Relaxed structures from a DFT study of the reaction B2H6(g) → BH3* + BH3(g) (dissociative adsorption) at the two atoms of one dimer (bare Ge and bare Ge) on otherwise H-covered Si(001)-2×1

They can include metastable forms and reference structures, such as a clean host or a free molecule. Learned potentials proposed many of the starting structures, and made any amorphous part.

A slab (BGe2H49Si110), relaxed in r2SCAN+rVV10 with the first 64 atoms held:
162
Lattice="15.3748 0 0 0 15.3748 0 0 0 27.5" pbc="T T F"
H 1.922 0.789 6
H 5.766 0.789 6
H 9.609 0.789 6
H 13.453 0.789 6
H 1.922 3.055 6
H 5.766 3.055 6
H 9.609 3.055 6
H 13.453 3.055 6
H 1.922 4.633 6
H 5.766 4.633 6
H 9.609 4.633 6
H 13.453 4.633 6
H 1.922 6.899 6
H 5.766 6.899 6
H 9.609 6.899 6
H 13.453 6.899 6
H 1.922 8.476 6
H 5.766 8.476 6
H 9.609 8.476 6
H 13.453 8.476 6
H 1.922 10.742 6
H 5.766 10.742 6
H 9.609 10.742 6
H 13.453 10.742 6
H 1.922 12.32 6
H 5.766 12.32 6
H 9.609 12.32 6
H 13.453 12.32 6
H 1.922 14.586 6
H 5.766 14.586 6
H 9.609 14.586 6
H 13.453 14.586 6
Si 1.922 1.922 6.968
Si 5.766 1.922 6.968
Si 9.609 1.922 6.968
Si 13.453 1.922 6.968
Si 1.922 5.766 6.968
Si 5.766 5.766 6.968
Si 9.609 5.766 6.968
Si 13.453 5.766 6.968
Si 1.922 9.609 6.968
Si 5.766 9.609 6.968
Si 9.609 9.609 6.968
Si 13.453 9.609 6.968
Si 1.922 13.453 6.968
Si 5.766 13.453 6.968
Si 9.609 13.453 6.968
Si 13.453 13.453 6.968
Si 0 1.922 8.327
Si 3.844 1.922 8.327
Si 7.687 1.922 8.327
Si 11.531 1.922 8.327
Si 0 5.766 8.327
Si 3.844 5.766 8.327
Si 7.687 5.766 8.327
Si 11.531 5.766 8.327
Si 0 9.609 8.327
Si 3.844 9.609 8.327
Si 7.687 9.609 8.327
Si 11.531 9.609 8.327
Si 0 13.453 8.327
Si 3.844 13.453 8.327
Si 7.687 13.453 8.327
Si 11.531 13.453 8.327
Si 3.875 0 9.683
Si 7.654 0 9.684
Si 11.563 0 9.684
Si 15.342 0 9.685
Si 3.877 3.844 9.684
Si 7.649 3.841 9.678
Si 11.568 3.841 9.678
Si 15.345 3.843 9.682
Si 3.881 7.687 9.688
Si 7.66 7.687 9.693
Si 11.555 7.687 9.691
Si 15.34 7.687 9.689
Si 3.877 11.531 9.684
Si 7.649 11.534 9.678
Si 11.568 11.533 9.678
Si 15.345 11.532 9.682
Si 9.608 3.832 10.937
Si 9.608 11.542 10.937
Si 1.921 0 10.958
Si 9.608 0 10.959
Si 1.923 3.844 10.959
Si 1.923 7.687 10.96
Si 9.609 7.687 10.985
Si 1.923 11.531 10.959
Si 5.764 0 11.124
Si 13.452 0 11.126
Si 5.765 3.844 11.126
Si 13.456 3.839 11.121
Si 5.771 7.687 11.137
Si 13.445 7.687 11.132
Si 5.765 11.53 11.126
Si 13.456 11.536 11.121
Si 1.921 1.922 12.274
Si 9.606 1.923 12.269
Si 9.595 5.735 12.272
Si 1.925 5.765 12.276
Si 1.925 9.609 12.276
Si 9.595 9.64 12.272
Si 1.922 13.453 12.274
Si 9.606 13.451 12.269
Si 5.763 1.921 12.525
Si 13.453 1.922 12.529
Si 5.774 5.759 12.537
Si 13.462 5.757 12.527
Si 5.774 9.616 12.537
Si 13.462 9.618 12.527
Si 5.763 13.454 12.524
Si 13.453 13.453 12.529
Si 0.11 1.922 13.769
Si 3.734 1.922 13.768
Si 7.794 1.918 13.762
Si 11.418 1.914 13.763
Si 7.803 5.742 13.785
Si 11.423 5.669 13.752
Si 0.114 5.764 13.772
Si 3.738 5.765 13.77
Si 0.114 9.611 13.772
Si 3.738 9.61 13.77
Si 7.803 9.633 13.785
Si 11.423 9.706 13.752
Si 0.11 13.453 13.769
Si 3.734 13.453 13.768
Si 7.794 13.457 13.762
Si 11.418 13.46 13.763
Ge 10.68 7.687 14.755
Si 0.718 0 14.988
Si 3.126 0 14.987
Si 8.4 0 14.981
Si 10.807 0 14.983
Si 0.72 3.841 14.991
Si 3.128 3.843 14.989
Si 8.388 3.821 15.008
Si 10.792 3.801 15.021
Si 0.72 7.687 14.99
Si 3.129 7.687 14.989
Si 0.72 11.534 14.991
Si 3.128 11.532 14.989
Si 8.388 11.553 15.008
Si 10.793 11.574 15.021
Ge 8.208 7.687 15.119
H 0.182 0 16.382
H 3.662 0 16.381
H 7.864 0 16.374
H 11.347 0 16.375
H 0.183 3.841 16.384
H 3.663 3.841 16.383
H 7.847 3.808 16.399
H 11.353 3.813 16.404
H 0.184 7.687 16.384
H 3.662 7.688 16.384
H 10.882 7.688 16.431
H 0.183 11.533 16.384
H 3.663 11.535 16.383
H 7.847 11.566 16.399
H 11.353 11.562 16.404
B 9.526 7.687 16.777
H 9.503 6.64 17.353
H 9.501 8.735 17.353

A slab (BGe2H49Si110), relaxed in r2SCAN+rVV10 with the first 64 atoms held:
162
Lattice="15.3748 0 0 0 15.3748 0 0 0 27.5" pbc="T T F"
H 1.922 0.789 6
H 5.766 0.789 6
H 9.609 0.789 6
H 13.453 0.789 6
H 1.922 3.055 6
H 5.766 3.055 6
H 9.609 3.055 6
H 13.453 3.055 6
H 1.922 4.633 6
H 5.766 4.633 6
H 9.609 4.633 6
H 13.453 4.633 6
H 1.922 6.899 6
H 5.766 6.899 6
H 9.609 6.899 6
H 13.453 6.899 6
H 1.922 8.476 6
H 5.766 8.476 6
H 9.609 8.476 6
H 13.453 8.476 6
H 1.922 10.742 6
H 5.766 10.742 6
H 9.609 10.742 6
H 13.453 10.742 6
H 1.922 12.32 6
H 5.766 12.32 6
H 9.609 12.32 6
H 13.453 12.32 6
H 1.922 14.586 6
H 5.766 14.586 6
H 9.609 14.586 6
H 13.453 14.586 6
Si 1.922 1.922 6.968
Si 5.766 1.922 6.968
Si 9.609 1.922 6.968
Si 13.453 1.922 6.968
Si 1.922 5.766 6.968
Si 5.766 5.766 6.968
Si 9.609 5.766 6.968
Si 13.453 5.766 6.968
Si 1.922 9.609 6.968
Si 5.766 9.609 6.968
Si 9.609 9.609 6.968
Si 13.453 9.609 6.968
Si 1.922 13.453 6.968
Si 5.766 13.453 6.968
Si 9.609 13.453 6.968
Si 13.453 13.453 6.968
Si 0 1.922 8.327
Si 3.844 1.922 8.327
Si 7.687 1.922 8.327
Si 11.531 1.922 8.327
Si 0 5.766 8.327
Si 3.844 5.766 8.327
Si 7.687 5.766 8.327
Si 11.531 5.766 8.327
Si 0 9.609 8.327
Si 3.844 9.609 8.327
Si 7.687 9.609 8.327
Si 11.531 9.609 8.327
Si 0 13.453 8.327
Si 3.844 13.453 8.327
Si 7.687 13.453 8.327
Si 11.531 13.453 8.327
Si 3.877 0 9.684
Si 7.656 0 9.684
Si 11.565 0 9.684
Si 15.343 0 9.683
Si 3.873 3.843 9.682
Si 7.651 3.842 9.678
Si 11.569 3.841 9.678
Si 15.341 3.844 9.684
Si 3.879 7.687 9.689
Si 7.663 7.687 9.691
Si 11.559 7.687 9.693
Si 15.337 7.687 9.688
Si 3.874 11.532 9.682
Si 7.651 11.533 9.678
Si 11.569 11.534 9.678
Si 15.342 11.531 9.684
Si 9.611 3.832 10.937
Si 9.611 11.542 10.937
Si 1.922 0 10.958
Si 9.61 0 10.959
Si 1.921 3.844 10.959
Si 1.92 7.687 10.96
Si 9.609 7.687 10.985
Si 1.921 11.531 10.959
Si 5.767 0 11.126
Si 13.455 0 11.124
Si 5.763 3.839 11.121
Si 13.453 3.844 11.126
Si 5.774 7.687 11.132
Si 13.448 7.687 11.137
Si 5.763 11.536 11.121
Si 13.454 11.53 11.126
Si 1.922 1.922 12.274
Si 9.612 1.923 12.269
Si 9.623 5.735 12.272
Si 1.919 5.765 12.276
Si 1.919 9.609 12.276
Si 9.623 9.64 12.272
Si 1.922 13.453 12.274
Si 9.613 13.451 12.269
Si 5.765 1.921 12.529
Si 13.455 1.921 12.525
Si 5.757 5.757 12.527
Si 13.445 5.759 12.537
Si 5.757 9.618 12.527
Si 13.445 9.616 12.537
Si 5.765 13.453 12.529
Si 13.455 13.454 12.525
Si 0.11 1.922 13.768
Si 3.734 1.922 13.769
Si 7.801 1.914 13.763
Si 11.425 1.918 13.762
Si 7.795 5.669 13.753
Si 11.415 5.742 13.785
Si 0.106 5.765 13.77
Si 3.73 5.764 13.772
Si 0.106 9.61 13.77
Si 3.73 9.611 13.772
Si 11.416 9.633 13.785
Si 7.796 9.706 13.753
Si 0.11 13.453 13.768
Si 3.734 13.453 13.769
Si 7.801 13.46 13.763
Si 11.425 13.457 13.762
Ge 8.537 7.687 14.756
Si 0.717 0 14.987
Si 3.126 0 14.988
Si 8.411 0 14.983
Si 10.818 0 14.981
Si 0.716 3.843 14.989
Si 3.124 3.841 14.991
Si 8.426 3.801 15.021
Si 10.831 3.821 15.008
Si 0.715 7.687 14.99
Si 3.124 7.687 14.99
Si 0.716 11.532 14.989
Si 3.124 11.534 14.991
Si 8.426 11.574 15.021
Si 10.831 11.553 15.008
Ge 11.01 7.688 15.119
H 0.182 0 16.381
H 3.662 0 16.381
H 7.872 0 16.375
H 11.355 0 16.374
H 0.18 3.84 16.383
H 3.661 3.842 16.384
H 7.866 3.812 16.404
H 11.371 3.808 16.399
H 0.183 7.687 16.384
H 3.663 7.688 16.383
H 8.337 7.687 16.431
H 0.18 11.534 16.383
H 3.661 11.533 16.384
H 7.866 11.562 16.404
H 11.371 11.567 16.399
B 9.697 7.689 16.779
H 9.723 6.643 17.357
H 9.721 8.738 17.353

A slab (BGe2H49Si110), relaxed in r2SCAN+rVV10 with the first 64 atoms held:
162
Lattice="15.3748 0 0 0 15.3748 0 0 0 27.5" pbc="T T F"
H 1.922 0.789 6
H 5.766 0.789 6
H 9.609 0.789 6
H 13.453 0.789 6
H 1.922 3.055 6
H 5.766 3.055 6
H 9.609 3.055 6
H 13.453 3.055 6
H 1.922 4.633 6
H 5.766 4.633 6
H 9.609 4.633 6
H 13.453 4.633 6
H 1.922 6.899 6
H 5.766 6.899 6
H 9.609 6.899 6
H 13.453 6.899 6
H 1.922 8.476 6
H 5.766 8.476 6
H 9.609 8.476 6
H 13.453 8.476 6
H 1.922 10.742 6
H 5.766 10.742 6
H 9.609 10.742 6
H 13.453 10.742 6
H 1.922 12.32 6
H 5.766 12.32 6
H 9.609 12.32 6
H 13.453 12.32 6
H 1.922 14.586 6
H 5.766 14.586 6
H 9.609 14.586 6
H 13.453 14.586 6
Si 1.922 1.922 6.968
Si 5.766 1.922 6.968
Si 9.609 1.922 6.968
Si 13.453 1.922 6.968
Si 1.922 5.766 6.968
Si 5.766 5.766 6.968
Si 9.609 5.766 6.968
Si 13.453 5.766 6.968
Si 1.922 9.609 6.968
Si 5.766 9.609 6.968
Si 9.609 9.609 6.968
Si 13.453 9.609 6.968
Si 1.922 13.453 6.968
Si 5.766 13.453 6.968
Si 9.609 13.453 6.968
Si 13.453 13.453 6.968
Si 0 1.922 8.327
Si 3.844 1.922 8.327
Si 7.687 1.922 8.327
Si 11.531 1.922 8.327
Si 0 5.766 8.327
Si 3.844 5.766 8.327
Si 7.687 5.766 8.327
Si 11.531 5.766 8.327
Si 0 9.609 8.327
Si 3.844 9.609 8.327
Si 7.687 9.609 8.327
Si 11.531 9.609 8.327
Si 0 13.453 8.327
Si 3.844 13.453 8.327
Si 7.687 13.453 8.327
Si 11.531 13.453 8.327
Si 3.877 0 9.685
Si 7.655 0 9.685
Si 11.565 0.001 9.683
Si 15.343 0 9.683
Si 3.874 3.843 9.681
Si 7.652 3.841 9.678
Si 11.569 3.841 9.678
Si 15.342 3.844 9.684
Si 3.878 7.687 9.689
Si 7.662 7.687 9.691
Si 11.559 7.687 9.693
Si 15.337 7.688 9.688
Si 3.875 11.532 9.682
Si 7.652 11.533 9.679
Si 11.569 11.534 9.678
Si 15.342 11.532 9.684
Si 9.611 3.831 10.937
Si 9.611 11.542 10.937
Si 1.923 -0.001 10.958
Si 9.611 0 10.958
Si 1.922 3.845 10.959
Si 1.92 7.687 10.958
Si 9.608 7.686 10.984
Si 1.921 11.532 10.958
Si 5.767 0 11.127
Si 13.455 0.001 11.123
Si 5.764 3.837 11.12
Si 13.454 3.845 11.126
Si 5.773 7.686 11.133
Si 13.448 7.688 11.137
Si 5.764 11.536 11.121
Si 13.454 11.532 11.125
Si 1.923 1.922 12.273
Si 9.612 1.923 12.269
Si 9.622 5.735 12.27
Si 1.918 5.766 12.275
Si 1.918 9.609 12.274
Si 9.623 9.639 12.27
Si 1.922 13.452 12.274
Si 9.613 13.451 12.268
Si 5.765 1.922 12.529
Si 13.457 1.921 12.523
Si 5.757 5.754 12.527
Si 13.444 5.759 12.537
Si 5.756 9.618 12.527
Si 13.445 9.617 12.535
Si 5.765 13.452 12.528
Si 13.455 13.454 12.523
Si 0.109 1.921 13.766
Si 3.733 1.921 13.768
Si 7.8 1.913 13.764
Si 11.424 1.917 13.761
Si 7.795 5.668 13.752
Si 11.416 5.742 13.784
Si 0.106 5.766 13.77
Si 3.729 5.764 13.77
Si 0.105 9.611 13.767
Si 3.729 9.611 13.771
Si 11.415 9.632 13.783
Si 7.795 9.705 13.751
Si 0.111 13.453 13.766
Si 3.733 13.452 13.767
Si 7.801 13.459 13.763
Si 11.425 13.456 13.76
Ge 8.538 7.686 14.755
Si 0.718 0 14.987
Si 3.126 0 14.987
Si 10.819 -0.001 14.979
Si 0.715 3.843 14.989
Si 3.123 3.842 14.99
Si 8.427 3.8 15.02
Si 10.832 3.82 15.006
Si 0.714 7.688 14.988
Si 3.124 7.687 14.989
Si 0.716 11.532 14.988
Si 3.123 11.533 14.99
Si 8.426 11.574 15.02
Si 10.831 11.552 15.006
Si 8.411 15.373 14.983
Ge 11.014 7.687 15.118
H 0.183 0 16.381
H 3.662 -0.001 16.38
H 11.356 0.002 16.372
H 0.181 3.841 16.383
H 3.663 3.843 16.382
H 7.869 3.811 16.403
H 11.371 3.807 16.397
H 0.183 7.688 16.383
H 3.662 7.686 16.382
H 8.341 7.685 16.431
H 0.179 11.536 16.382
H 3.661 11.534 16.382
H 7.865 11.561 16.401
H 11.37 11.562 16.397
H 7.872 15.372 16.375
B 9.7 7.689 16.777
H 9.727 6.642 17.355
H 9.722 8.737 17.352
